Relaxed point defects in Ag2GeTeO6 (R3)

Each is one defect in a periodic cell, named by the atoms that it adds and removes. Nearby atoms may have rearranged, and its site needn't be the most stable one. Unless it was free, the lattice is the bulk crystal's, which may come from another functional.

One O vacancy (Ag12Ge6O35Te6, charge +2), loosely relaxed in r2SCAN:
59
Lattice="-2.5575 -7.3828 5.6811 -7.6724 1.4766 5.6811 -7.6724 -1.4766 -5.6811" pbc="T T T"
O -9.226 -4.219 -2.201
O -6.677 -3.176 -2.197
O -9.688 -1.479 -2.198
O -4.489 -1.483 -2.245
Ag -10.263 -5.888 -0.829
Ag -12.868 -1.604 -0.795
Ag -7.684 -1.523 -0.824
Ag -12.704 -4.435 -0.008
Ag -7.644 -4.449 -0.02
O -8.796 -6.219 1.235
O -3.089 -0.017 1.226
O -10.741 -4.482 1.34
O -5.705 -4.441 1.288
O -13.717 -2.742 1.323
O -8.598 -2.702 1.296
O -3.495 -2.694 1.286
O -11.256 -1.692 1.272
O -6.109 -1.651 1.299
O -0.981 -1.637 1.334
O -13.424 -0.067 1.302
O -8.239 -0.027 1.267
Te -7.66 -7.426 2.312
Te -10.202 -2.894 2.334
Te -5.115 -2.936 2.335
Te -13.027 -7.461 2.444
Ge -5.137 -5.882 2.412
Te -15.321 -2.939 2.364
Ge -12.782 -1.497 2.447
Ge -7.649 -1.452 2.435
Ge -2.537 -1.538 2.437
Ge -10.023 -5.766 2.548
O -11.706 -6.276 3.086
O -6.736 -6.111 3.399
O -4.125 -1.679 3.445
O -9.254 -1.634 3.436
O -9.208 -7.152 3.487
O -14.744 -4.424 3.495
O -4.521 -4.41 3.463
O -11.778 -2.754 3.455
O -6.675 -2.706 3.468
O -7.086 0.042 3.458
O -14.47 -7.136 3.59
O -9.57 -4.333 3.552
Ag -12.71 -4.515 4.778
Ag -10.24 -0.015 4.838
Ag -7.521 -4.407 4.892
Ag -7.722 -7.355 5.618
Ag -7.675 1.453 5.606
Ag -12.768 -7.364 5.721
Ag -10.222 -2.929 5.651
O -13.774 -5.641 6.917
O -11.279 -4.639 6.944
O -8.629 -5.627 7.025
O -6.15 -4.666 7.022
O -8.266 -2.962 6.998
Te -10.271 -5.892 8.01
Ge -7.775 -4.369 8.165
O -11.846 -5.684 9.125
O -9.342 -4.612 9.168

One Te vacancy (Ag12Ge6O36Te5, charge -6), loosely relaxed in r2SCAN:
59
Lattice="-2.5575 -7.3828 5.6811 -7.6724 1.4766 5.6811 -7.6724 -1.4766 -5.6811" pbc="T T T"
O -9.501 -1.622 -2.319
O -9.498 -4.381 -2.184
O -4.378 -1.32 -2.227
O -6.56 -2.905 -2.051
Ag -10.215 -5.98 -0.799
Ag -12.74 -1.479 -0.825
Ag -7.696 -1.44 -0.821
Ag -2.634 -1.4 -0.842
Ag -7.738 -4.367 -0.655
Ag -5.097 -0.114 -0.034
Ag -15.254 -0.356 0.162
O -1.343 -1.83 0.918
O -13.615 -2.379 1.002
O -3.697 -2.775 1.224
O -11.094 -7.187 1.314
O -10.901 -4.47 1.318
O -5.806 -4.44 1.347
O -8.652 -2.771 1.331
O -6.238 -1.68 1.317
O -8.396 -0.04 1.318
O -3.199 -0.033 1.284
O -13.342 0.154 1.329
O -8.646 -5.983 1.375
O -11.125 -1.555 1.362
Te -10.293 -2.936 2.341
Te -12.742 -7.518 2.365
Te -7.63 -7.279 2.4
Ge -10.232 -5.899 2.441
Ge -5.078 -5.826 2.423
Te -5.181 -2.92 2.37
Ge -2.408 -1.72 2.352
Ge -12.992 -1.494 2.408
Ge -7.758 -1.489 2.44
O -11.865 -2.732 3.409
O -4.225 -1.628 3.361
O -14.301 -7.359 3.481
O -9.193 -7.074 3.53
O -11.75 -6.262 3.521
O -6.664 -6.004 3.497
O -9.706 -4.408 3.485
O -4.542 -4.381 3.493
O -6.764 -2.739 3.479
O -9.293 -1.733 3.496
O -7.166 -0.013 3.457
O -14.597 -4.709 3.843
Ag -12.644 -4.384 4.86
Ag -7.691 -4.532 4.969
Ag -12.914 -7.292 5.599
Ag -5.45 -2.861 5.816
Ag -9.881 -2.68 5.836
O -8.026 -3.29 6.815
O -11.212 -4.58 6.943
O -8.645 -5.896 6.957
O -13.704 -5.584 7.026
O -5.975 -4.682 7.105
Te -10.196 -5.9 7.984
Ge -7.546 -4.227 8.236
O -11.772 -5.613 9.109
O -9.218 -4.691 9.109

One Te vacancy (Ag12Ge6O36Te5, charge -5, atomic moments summing to 0.9 μB), loosely relaxed in r2SCAN:
59
Lattice="-2.5575 -7.3828 5.6811 -7.6724 1.4766 5.6811 -7.6724 -1.4766 -5.6811" pbc="T T T"
O -9.465 -1.634 -2.325
O -4.367 -1.228 -2.301
O -9.412 -4.317 -2.15
O -6.571 -2.585 -2.134
Ag -10.099 -5.95 -0.763
Ag -12.798 -1.722 -0.784
Ag -2.615 -1.43 -0.833
Ag -7.788 -1.336 -0.713
Ag -5.103 -0.12 -0.049
Ag -15.234 -0.351 0.22
O -1.275 -1.878 0.943
O -13.637 -2.306 1.21
O -13.277 0.264 1.236
O -11.111 -7.164 1.336
O -5.73 -4.426 1.347
O -3.641 -2.783 1.255
O -8.375 -0.087 1.317
O -3.165 -0.096 1.284
O -8.726 -5.887 1.358
O -10.992 -4.413 1.389
O -8.673 -2.78 1.381
O -6.197 -1.687 1.369
O -11.111 -1.496 1.402
Te -7.655 -7.147 2.334
Ge -2.403 -1.696 2.318
Te -12.734 -7.553 2.369
Ge -5.055 -5.823 2.423
Te -10.306 -2.909 2.397
Te -5.134 -2.939 2.403
Ge -12.839 -1.255 2.411
Ge -10.289 -5.863 2.469
Ge -7.736 -1.548 2.476
O -4.135 -1.667 3.395
O -14.326 -7.495 3.472
O -9.192 -7.025 3.513
O -11.817 -6.253 3.543
O -6.676 -5.939 3.473
O -9.782 -4.392 3.55
O -4.461 -4.406 3.499
Ag -14.938 -3.022 3.504
O -6.714 -2.768 3.525
O -11.867 -2.591 3.49
O -7.187 -0.065 3.492
O -9.273 -1.746 3.554
O -14.751 -5.008 3.935
Ag -12.727 -4.296 4.835
Ag -7.764 -4.483 4.989
Ag -13.012 -7.244 5.582
Ag -9.853 -2.731 5.872
Ag -5.647 -2.822 6.048
O -13.717 -5.495 6.975
O -11.182 -4.631 6.954
O -8.031 -3.303 6.986
O -8.617 -5.916 7.078
O -6.038 -4.795 7.085
Te -10.264 -5.969 8.032
Ge -7.639 -4.528 8.224
O -11.859 -5.686 9.099
O -9.307 -4.789 9.18

One Ge vacancy (Ag12Ge5O36Te6, charge -4), loosely relaxed in r2SCAN:
59
Lattice="-2.5575 -7.3828 5.6811 -7.6724 1.4766 5.6811 -7.6724 -1.4766 -5.6811" pbc="T T T"
O -9.203 -4.223 -2.185
O -6.695 -3.146 -2.211
O -9.59 -1.488 -2.22
O -4.492 -1.479 -2.231
Ag -10.28 -5.936 -0.859
Ag -12.862 -1.567 -0.881
Ag -7.651 -1.496 -0.489
Ag -7.671 -4.437 -0.015
Ag -10.255 -0.02 0.001
O -8.785 -2.841 1.146
O -8.263 0.165 1.074
O -5.968 -1.696 1.198
O -11.192 -7.209 1.298
O -8.718 -6.168 1.26
O -10.923 -4.525 1.339
O -5.777 -4.435 1.337
O -13.762 -2.679 1.28
O -11.248 -1.664 1.316
O -0.995 -1.68 1.326
O -13.373 -0.041 1.295
O -3.133 -0.048 1.292
O -3.468 -2.758 1.383
Te -7.676 -7.392 2.338
Te -12.794 -7.419 2.365
Ge -10.252 -5.939 2.406
Ge -5.094 -5.842 2.397
Te -10.167 -2.953 2.352
Te -15.32 -2.943 2.364
Te -5.194 -2.866 2.39
Ge -12.767 -1.499 2.429
Ge -2.549 -1.513 2.44
O -9.261 -7.23 3.432
O -6.722 -6.125 3.446
O -9.622 -4.529 3.424
O -4.435 -4.424 3.407
O -11.908 -2.86 3.363
O -14.365 -7.17 3.49
O -11.815 -6.179 3.469
O -14.707 -4.421 3.477
O -4.072 -1.637 3.484
O -9.453 -1.896 3.707
O -7.139 0.258 3.653
O -6.454 -2.756 3.761
Ag -7.739 -4.346 4.782
Ag -10.133 0.008 4.788
Ag -12.695 -4.419 4.872
Ag -7.671 -7.372 5.633
Ag -5.048 -2.956 5.615
Ag -10.238 -2.923 5.632
O -13.777 -5.62 6.94
O -8.569 -5.659 6.978
O -6.1 -4.651 7.012
O -11.231 -4.549 6.959
O -8.201 -2.961 6.975
Te -10.248 -5.971 7.981
Ge -7.685 -4.426 8.112
O -9.296 -4.517 9.032
O -11.883 -5.674 9.061
Ag -10.236 -5.91 11.24

One Ge vacancy (Ag12Ge5O36Te6, charge -3, atomic moments summing to 1 μB), loosely relaxed in r2SCAN:
59
Lattice="-2.5575 -7.3828 5.6811 -7.6724 1.4766 5.6811 -7.6724 -1.4766 -5.6811" pbc="T T T"
O -9.18 -4.232 -2.194
O -6.693 -3.159 -2.224
O -9.577 -1.476 -2.243
O -4.501 -1.467 -2.209
Ag -10.205 -5.979 -0.888
Ag -12.871 -1.519 -0.926
Ag -7.669 -1.491 -0.438
Ag -12.646 -4.416 -0.044
Ag -7.668 -4.419 -0.025
Ag -5.122 -0.091 -0.042
O -8.325 0.187 1.039
O -8.729 -2.855 1.247
O -11.189 -7.2 1.251
O -8.718 -6.15 1.26
O -10.916 -4.497 1.317
O -13.723 -2.687 1.272
O -0.988 -1.689 1.307
O -3.132 -0.074 1.276
O -13.349 -0.041 1.293
O -5.813 -4.388 1.407
O -3.485 -2.751 1.403
O -11.204 -1.644 1.367
O -6.014 -1.636 1.369
Te -12.79 -7.426 2.316
Te -7.683 -7.383 2.344
Te -15.307 -2.954 2.334
Ge -10.262 -5.948 2.388
Ge -5.109 -5.83 2.412
Te -10.164 -2.953 2.394
Ge -12.759 -1.49 2.441
Ge -2.522 -1.513 2.447
Te -5.169 -2.857 2.455
O -14.372 -7.179 3.421
O -9.281 -7.237 3.42
O -11.838 -6.168 3.42
O -9.661 -4.547 3.437
O -14.7 -4.444 3.424
O -4.431 -4.422 3.448
O -11.899 -2.852 3.392
O -6.73 -6.126 3.466
O -4.025 -1.657 3.542
O -7.164 0.247 3.618
O -9.435 -1.947 3.805
O -6.371 -2.737 3.932
Ag -7.785 -4.346 4.746
Ag -12.767 -4.468 4.849
Ag -10.09 0.025 4.763
Ag -12.891 -7.386 5.638
Ag -10.323 -2.938 5.645
O -8.588 -5.674 6.912
O -13.786 -5.59 6.945
O -6.099 -4.661 6.942
O -11.253 -4.518 6.948
O -8.202 -2.958 6.923
Te -10.254 -5.97 7.949
Ge -7.69 -4.436 8.042
O -11.878 -5.664 9.041
O -9.287 -4.53 8.98
Ag -10.206 -5.918 11.222

One interstitial O atom (Ag12Ge6O37Te6, charge -2), loosely relaxed in r2SCAN:
61
Lattice="-2.5575 -7.3828 5.6811 -7.6724 1.4766 5.6811 -7.6724 -1.4766 -5.6811" pbc="T T T"
O -9.23 -4.162 -2.276
O -6.75 -3.059 -2.286
O -4.477 -1.447 -2.117
O -9.83 -1.381 -2.031
Ag -10.275 -5.702 -0.905
Ag -7.731 -1.529 -0.914
Ag -12.975 -1.452 -0.777
Ag -7.728 -4.5 -0.176
Ag -10.049 -8.543 -0.049
Ag -10.373 -0.075 0.002
O -8.234 -0.109 1.122
O -5.681 -4.52 1.22
O -8.616 -2.812 1.217
O -6.08 -1.77 1.204
O -8.753 -6.249 1.259
O -10.834 -4.504 1.322
O -3.492 -2.678 1.33
O -11.296 -7.17 1.369
O -11.184 -1.709 1.434
O -13.312 -0.152 1.371
O -1.133 -1.292 1.495
O -3.359 0.035 1.482
O -13.305 -3.137 1.957
Te -15.272 -2.828 2.048
Te -5.087 -3.028 2.301
Ge -7.616 -1.547 2.281
Te -7.69 -7.449 2.36
Te -12.907 -7.326 2.44
Ge -10.267 -5.963 2.431
Ge -5.135 -5.981 2.351
Te -10.165 -3.015 2.369
Ge -2.621 -1.421 2.56
Ge -12.684 -1.541 2.651
O -6.694 -2.853 3.334
O -7.019 -0.051 3.256
O -6.726 -6.121 3.396
O -9.542 -4.507 3.427
O -4.497 -4.529 3.393
O -9.123 -1.74 3.364
O -9.268 -7.203 3.47
O -11.835 -6.097 3.514
O -14.965 -4.352 3.507
O -4.215 -1.789 3.535
O -14.473 -7.066 3.57
O -11.542 -2.666 3.729
Ag -12.961 -4.39 4.673
Ag -7.672 -4.342 4.916
Ag -9.401 -0.17 5.003
Ag -7.606 -7.401 5.6
Ag -5.315 -2.748 5.641
Ag -10.25 -2.907 5.669
O -7.202 -1.054 5.87
O -13.805 -5.706 6.929
O -11.284 -4.713 6.867
O -8.633 -5.641 6.95
O -8.423 -3.013 7.027
O -6.199 -4.557 7.077
Te -10.264 -5.974 7.898
Ge -7.794 -4.348 8.197
O -11.87 -5.852 8.988
O -9.413 -4.717 9.127

One interstitial O atom (Ag12Ge6O37Te6, charge -1, atomic moments summing to 0.9 μB), loosely relaxed in r2SCAN:
61
Lattice="-2.5575 -7.3828 5.6811 -7.6724 1.4766 5.6811 -7.6724 -1.4766 -5.6811" pbc="T T T"
O -9.233 -4.123 -2.259
O -6.742 -3.086 -2.255
O -9.819 -1.384 -2.064
O -4.501 -1.449 -2.117
Ag -10.295 -5.635 -0.89
Ag -7.726 -1.521 -0.915
Ag -12.953 -1.372 -0.801
Ag -10.008 -8.402 -0.094
Ag -7.715 -4.521 -0.116
Ag -5.083 -0.029 -0.071
Ag -10.346 -0.071 -0.005
O -8.217 -0.112 1.117
O -5.68 -4.541 1.237
O -8.629 -2.803 1.216
O -6.077 -1.795 1.197
O -8.756 -6.246 1.263
O -10.849 -4.499 1.312
O -3.486 -2.694 1.348
O -11.295 -7.168 1.361
O -11.213 -1.711 1.414
O -13.346 -0.153 1.376
O -1.111 -1.338 1.459
O -3.349 0.031 1.456
O -13.364 -3.119 1.889
Te -15.309 -2.853 2.172
Te -5.097 -3.047 2.308
Ge -7.608 -1.553 2.265
Te -7.698 -7.445 2.369
Te -12.909 -7.319 2.419
Ge -10.276 -5.953 2.433
Ge -5.138 -6.001 2.382
Te -10.181 -3.008 2.356
Ge -2.643 -1.409 2.539
Ge -12.697 -1.522 2.636
O -6.703 -2.851 3.349
O -9.132 -1.709 3.345
O -7.007 -0.061 3.261
O -6.727 -6.133 3.415
O -9.559 -4.489 3.426
O -4.498 -4.535 3.411
O -9.281 -7.193 3.471
O -11.848 -6.089 3.499
O -14.969 -4.352 3.521
O -4.222 -1.791 3.532
O -14.471 -7.058 3.556
O -11.58 -2.677 3.694
Ag -12.962 -4.427 4.723
Ag -7.67 -4.417 4.895
Ag -9.096 -0.325 5.042
Ag -5.352 -2.688 5.609
Ag -10.302 -2.955 5.668
O -7.165 -1.044 5.871
O -13.806 -5.726 6.946
O -8.637 -5.621 6.945
O -11.296 -4.727 6.883
O -8.425 -2.974 7.027
O -6.205 -4.546 7.06
Te -10.262 -5.982 7.901
Ge -7.791 -4.35 8.178
O -11.85 -5.866 9.015
O -9.407 -4.705 9.114

One interstitial Ag atom (Ag13Ge6O36Te6, charge +1), loosely relaxed in r2SCAN:
61
Lattice="-2.5575 -7.3828 5.6811 -7.6724 1.4766 5.6811 -7.6724 -1.4766 -5.6811" pbc="T T T"
O -9.29 -4.236 -2.3
O -6.739 -3.166 -2.153
O -4.552 -1.375 -2.173
O -9.679 -1.524 -2.117
Ag -7.661 -1.392 -0.862
Ag -9.828 -5.913 -0.772
Ag -13.276 -0.867 -0.664
Ag -12.004 -3.343 -0.241
Ag -7.626 -4.257 -0.031
Ag -10.265 -0.016 0.051
O -5.634 -4.492 1.18
O -3.494 -2.639 1.182
O -6.156 -1.741 1.179
O -8.224 -0.092 1.237
O -0.968 -1.625 1.291
O -3.086 0.045 1.325
O -8.739 -6.001 1.372
O -13.673 -2.677 1.383
O -8.687 -2.745 1.354
O -11.252 -1.626 1.41
O -13.491 0.024 1.409
O -11.172 -7.122 1.494
O -10.941 -4.408 1.5
Te -5.096 -2.958 2.212
Ge -5.082 -5.95 2.303
Te -15.327 -2.927 2.331
Te -7.703 -7.298 2.367
Ge -7.643 -1.519 2.397
Ge -2.539 -1.458 2.378
Te -12.792 -7.389 2.528
Te -10.242 -2.889 2.483
Ge -12.82 -1.407 2.537
Ge -10.263 -5.845 2.58
O -4.352 -4.45 3.262
O -4.181 -1.652 3.308
O -6.626 -6.051 3.409
O -6.644 -2.807 3.365
O -6.991 -0.019 3.359
O -14.425 -7.156 3.514
O -14.827 -4.404 3.502
O -9.177 -1.656 3.517
O -9.196 -7.04 3.573
O -9.693 -4.361 3.61
O -11.786 -2.585 3.616
O -11.812 -6.167 3.663
Ag -12.847 -4.364 4.767
Ag -7.732 -4.393 4.813
Ag -10.303 -0.072 4.805
Ag -5.003 -4.56 5.28
Ag -3.055 -7.158 5.543
Ag -7.581 -7.37 5.667
Ag -10.202 -2.976 5.741
O -13.814 -5.657 6.924
O -8.568 -5.637 6.933
O -11.244 -4.744 6.858
O -8.195 -2.968 6.946
O -6.029 -4.574 7.144
Te -10.197 -5.951 7.934
Ge -7.676 -4.398 8.112
O -11.791 -5.745 9.051
O -9.294 -4.654 9.071

One interstitial Te atom (Ag12Ge6O36Te7, charge +4), loosely relaxed in r2SCAN:
61
Lattice="-2.5575 -7.3828 5.6811 -7.6724 1.4766 5.6811 -7.6724 -1.4766 -5.6811" pbc="T T T"
O -4.451 -1.371 -2.178
O -9.295 -4.212 -2.146
O -6.744 -3.186 -2.092
O -9.669 -1.475 -2.011
Ag -9.872 -6.029 -0.758
Ag -7.621 -1.429 -0.805
Ag -13.499 -0.661 -0.659
Ag -7.567 -4.459 0.026
Te -12.412 -3.277 -0.036
O -11.307 -1.829 0.841
O -11.043 -4.251 1.053
O -5.56 -4.468 1.194
O -8.582 -2.734 1.204
O -6.05 -1.71 1.246
O -8.143 -0.08 1.208
O -8.77 -6.082 1.381
O -3.434 -2.618 1.354
O -0.939 -1.587 1.414
O -13.421 -0.003 1.428
O -3.111 0.038 1.447
O -11.186 -7.161 1.531
O -13.671 -6.019 1.505
O -13.667 -2.68 1.476
Te -10.176 -2.868 2.213
Ge -5.04 -5.945 2.296
Te -5.068 -2.974 2.28
Te -7.622 -7.284 2.375
Te -15.42 -2.95 2.444
Ge -7.58 -1.496 2.37
Ge -2.503 -1.417 2.519
Te -12.809 -7.375 2.605
Ge -10.215 -6.034 2.633
Ge -12.912 -1.322 2.646
O -4.358 -4.464 3.339
O -9.762 -4.377 3.291
O -11.718 -2.547 3.315
O -9.22 -1.64 3.326
O -6.593 -6.023 3.407
O -6.646 -2.794 3.407
O -6.964 -0.009 3.362
O -14.801 -4.403 3.538
O -14.425 -7.111 3.572
O -9.105 -7.094 3.629
O -4.106 -1.718 3.563
O -11.776 -6.122 3.669
Ag -12.741 -4.264 4.74
Ag -7.919 -4.426 4.756
Ag -10.312 -0.289 4.891
Ag -5.184 -4.651 5.264
Ag -3.412 -7.112 5.485
Ag -7.496 -7.356 5.69
Ag -10.199 -2.98 5.706
Ag -12.715 -7.285 5.764
O -13.788 -5.625 6.898
O -8.532 -5.596 6.909
O -11.204 -4.715 6.851
O -8.201 -2.934 6.978
Te -10.156 -5.934 7.911
Ge -7.664 -4.39 8.123
O -11.775 -5.771 9.008
O -9.265 -4.671 9.088

One interstitial Ge atom (Ag12Ge7O36Te6, charge +4), loosely relaxed in r2SCAN:
61
Lattice="-2.5575 -7.3828 5.6811 -7.6724 1.4766 5.6811 -7.6724 -1.4766 -5.6811" pbc="T T T"
O -6.638 -3.208 -2.386
O -4.362 -1.456 -2.311
O -9.16 -4.202 -2.194
O -9.651 -1.516 -1.968
Ag -7.51 -1.62 -0.815
Ag -9.824 -5.986 -0.749
Ag -13.556 -0.579 -0.692
Ag -7.518 -4.461 -0.033
Ge -12.149 -3.171 0.043
Ag -4.924 -0.007 0.016
O -11.285 -1.744 0.941
O -10.999 -4.247 0.952
O -13.598 -2.729 1.079
O -8.561 -2.747 1.222
O -8.169 -0.065 1.178
O -5.609 -4.392 1.298
O -0.982 -1.641 1.283
O -8.784 -6.101 1.423
O -6.047 -1.65 1.38
O -13.415 0.035 1.355
O -13.666 -6.06 1.535
O -3.138 0.003 1.525
O -11.194 -7.21 1.583
O -3.504 -2.585 1.611
Te -10.168 -2.947 2.218
Ge -5.067 -5.903 2.327
Te -15.349 -2.977 2.269
Te -7.611 -7.32 2.369
Ge -7.645 -1.45 2.399
Ge -12.763 -1.377 2.38
Te -5.162 -2.945 2.464
Ge -2.413 -1.419 2.542
Te -12.815 -7.394 2.652
Ge -10.196 -6.12 2.698
O -9.761 -4.444 3.307
O -11.763 -2.672 3.251
O -9.281 -1.672 3.337
O -6.613 -6.071 3.445
O -4.402 -4.453 3.436
O -14.745 -4.39 3.424
O -7.062 0.038 3.374
O -6.773 -2.777 3.487
O -14.44 -7.107 3.598
O -9.085 -7.204 3.661
O -11.765 -6.163 3.721
O -4.253 -1.741 3.956
Ag -12.759 -4.271 4.749
Ag -7.951 -4.423 4.801
Ag -10.314 -0.196 4.871
Ag -5.191 -4.525 5.342
Ag -3.398 -7.023 5.461
Ag -10.313 -2.858 5.74
Ag -12.739 -7.234 5.787
O -8.538 -5.632 6.911
O -13.802 -5.537 6.875
O -11.233 -4.651 6.851
O -8.22 -2.985 6.888
Te -10.195 -5.91 7.884
Ge -7.667 -4.412 8.104
O -11.8 -5.74 8.996
O -9.293 -4.607 9.026

One interstitial Ge atom (Ag12Ge7O36Te6, charge +2), loosely relaxed in r2SCAN:
61
Lattice="-2.5575 -7.3828 5.6811 -7.6724 1.4766 5.6811 -7.6724 -1.4766 -5.6811" pbc="T T T"
O -9.319 -4.214 -2.227
O -6.742 -3.155 -2.173
O -4.484 -1.376 -2.236
O -9.649 -1.489 -2.121
Ag -9.875 -5.967 -0.787
Ag -7.645 -1.391 -0.833
Ag -2.566 -1.412 -0.845
Ag -13.038 -1.091 -0.811
Ag -7.619 -4.281 0.002
Ag -10.251 -0.037 0.064
Ge -12.335 -3.495 0.227
O -5.621 -4.441 1.174
O -3.488 -2.6 1.197
O -11.357 -1.824 1.226
O -6.15 -1.688 1.201
O -8.749 -6.01 1.333
O -8.686 -2.716 1.336
O -0.963 -1.64 1.341
O -8.238 -0.067 1.25
O -13.441 -0.005 1.343
O -3.09 0.06 1.333
O -11.183 -7.096 1.423
O -10.987 -4.362 1.439
O -13.677 -2.749 1.44
Te -5.09 -2.912 2.236
Te -7.674 -7.298 2.319
Ge -5.077 -5.907 2.28
Te -15.398 -2.951 2.407
Ge -7.638 -1.489 2.403
Ge -2.562 -1.433 2.419
Te -12.771 -7.376 2.508
Ge -10.245 -5.89 2.544
Te -10.213 -2.873 2.468
Ge -12.841 -1.379 2.548
O -4.356 -4.423 3.264
O -6.639 -6.032 3.37
O -6.666 -2.79 3.37
O -4.173 -1.634 3.363
O -7.042 -0.001 3.399
O -14.378 -7.119 3.528
O -9.181 -7.09 3.518
O -14.828 -4.406 3.539
O -9.69 -4.381 3.521
O -9.213 -1.622 3.497
O -11.781 -6.144 3.62
O -11.775 -2.569 3.557
Ag -12.807 -4.36 4.773
Ag -7.796 -4.392 4.814
Ag -5.071 -4.603 5.241
Ag -7.583 -7.343 5.647
Ag -2.776 -7.278 5.634
Ag -10.217 -2.908 5.736
O -13.796 -5.63 6.877
O -11.222 -4.703 6.854
O -8.566 -5.641 6.957
O -8.219 -2.969 6.985
O -6.035 -4.551 7.143
Te -10.212 -5.926 7.95
Ge -7.679 -4.409 8.133
O -11.806 -5.694 9.046
O -9.274 -4.677 9.111

One interstitial Ge atom (Ag12Ge7O36Te6, charge +3, atomic moments summing to 0.9 μB), loosely relaxed in r2SCAN:
61
Lattice="-2.5575 -7.3828 5.6811 -7.6724 1.4766 5.6811 -7.6724 -1.4766 -5.6811" pbc="T T T"
O -9.261 -4.202 -2.178
O -6.704 -3.165 -2.2
O -4.462 -1.384 -2.242
O -9.655 -1.475 -2.03
Ag -7.577 -1.447 -0.856
Ag -9.834 -6 -0.779
Ag -13.375 -0.783 -0.703
Ag -7.556 -4.347 0.004
Ag -10.249 0.019 0.081
Ge -12.29 -3.422 0.21
O -11.344 -1.879 1.062
O -5.584 -4.448 1.229
O -6.073 -1.71 1.231
O -8.177 -0.08 1.178
O -10.982 -4.36 1.349
O -8.628 -2.731 1.273
O -3.445 -2.636 1.329
O -8.756 -6.019 1.355
O -13.649 -2.739 1.383
O -0.967 -1.6 1.373
O -13.433 0.004 1.369
O -3.106 0.037 1.426
O -11.189 -7.14 1.486
Te -7.668 -7.288 2.344
Ge -5.061 -5.932 2.303
Te -5.072 -2.937 2.313
Te -15.39 -2.941 2.381
Te -10.179 -2.88 2.373
Ge -7.593 -1.487 2.359
Ge -12.827 -1.371 2.52
Ge -2.54 -1.43 2.52
Te -12.787 -7.377 2.576
Ge -10.248 -5.917 2.558
O -4.354 -4.462 3.345
O -6.979 0.004 3.331
O -6.617 -6.048 3.406
O -6.677 -2.799 3.389
O -9.2 -1.604 3.394
O -14.411 -7.107 3.543
O -14.802 -4.397 3.502
O -9.692 -4.37 3.463
O -11.734 -2.557 3.464
O -4.148 -1.691 3.515
O -9.168 -7.081 3.556
O -11.786 -6.108 3.639
Ag -7.836 -4.404 4.787
Ag -12.809 -4.319 4.768
Ag -10.347 -0.196 4.883
Ag -5.125 -4.518 5.278
Ag -3.264 -7.152 5.495
Ag -7.533 -7.362 5.671
Ag -10.24 -2.937 5.727
O -11.228 -4.706 6.842
O -13.801 -5.614 6.891
O -8.547 -5.613 6.902
O -8.217 -2.947 6.952
O -6.014 -4.56 7.154
Te -10.185 -5.935 7.892
Ge -7.673 -4.393 8.108
O -11.787 -5.766 9.007
O -9.28 -4.659 9.055

O in place of one Ag atom (Ag11Ge6O37Te6, charge +1), loosely relaxed in r2SCAN:
60
Lattice="-2.5575 -7.3828 5.6811 -7.6724 1.4766 5.6811 -7.6724 -1.4766 -5.6811" pbc="T T T"
O -8.501 -2.925 -4.291
O -9.196 -4.091 -2.276
O -4.42 -1.448 -2.205
O -6.606 -3.193 -2.143
O -9.7 -1.425 -2.122
Ag -7.656 -1.502 -0.892
Ag -10.561 -6.469 -0.705
Ag -13.928 -0.743 -0.548
Ag -12.685 -4.34 -0.088
Ag -7.782 -4.49 -0.035
Ag -10.283 -0.051 -0.032
O -5.681 -4.45 1.21
O -6.078 -1.69 1.226
O -8.22 -0.056 1.181
O -8.711 -6.15 1.306
O -10.822 -4.485 1.344
O -8.596 -2.739 1.253
O -3.439 -2.634 1.309
O -11.208 -1.708 1.328
O -11.168 -7.176 1.398
O -13.671 -2.744 1.374
O -13.364 -0.077 1.384
O -3.156 -0.011 1.368
Te -7.657 -7.358 2.348
Ge -5.115 -5.904 2.332
Te -10.179 -2.979 2.34
Te -5.09 -2.96 2.292
Ge -7.623 -1.496 2.337
Te -12.802 -7.334 2.398
Te -15.255 -2.964 2.422
Ge -10.223 -5.915 2.483
Ge -12.7 -1.5 2.482
Ge -2.672 -1.402 2.569
O -6.986 0.035 3.285
O -6.661 -6.105 3.422
O -4.471 -4.452 3.362
O -6.687 -2.769 3.376
O -9.194 -1.662 3.393
O -9.194 -7.165 3.511
O -14.418 -7.149 3.475
O -11.801 -6.114 3.531
O -14.781 -4.435 3.537
O -9.56 -4.424 3.474
O -11.705 -2.716 3.531
O -4.217 -1.725 3.517
Ag -10.229 0.008 4.68
Ag -12.778 -4.413 4.816
Ag -7.582 -4.375 4.837
Ag -10.198 -2.873 5.638
Ag -7.575 -7.331 5.657
O -8.34 0.125 5.676
O -11.246 -4.629 6.844
O -13.774 -5.658 6.913
O -8.604 -5.586 6.872
O -6.097 -4.564 7.01
O -8.244 -2.905 6.999
Te -10.225 -5.884 7.876
Ge -7.675 -4.412 8.102
O -11.807 -5.726 8.985
O -9.294 -4.64 9.048
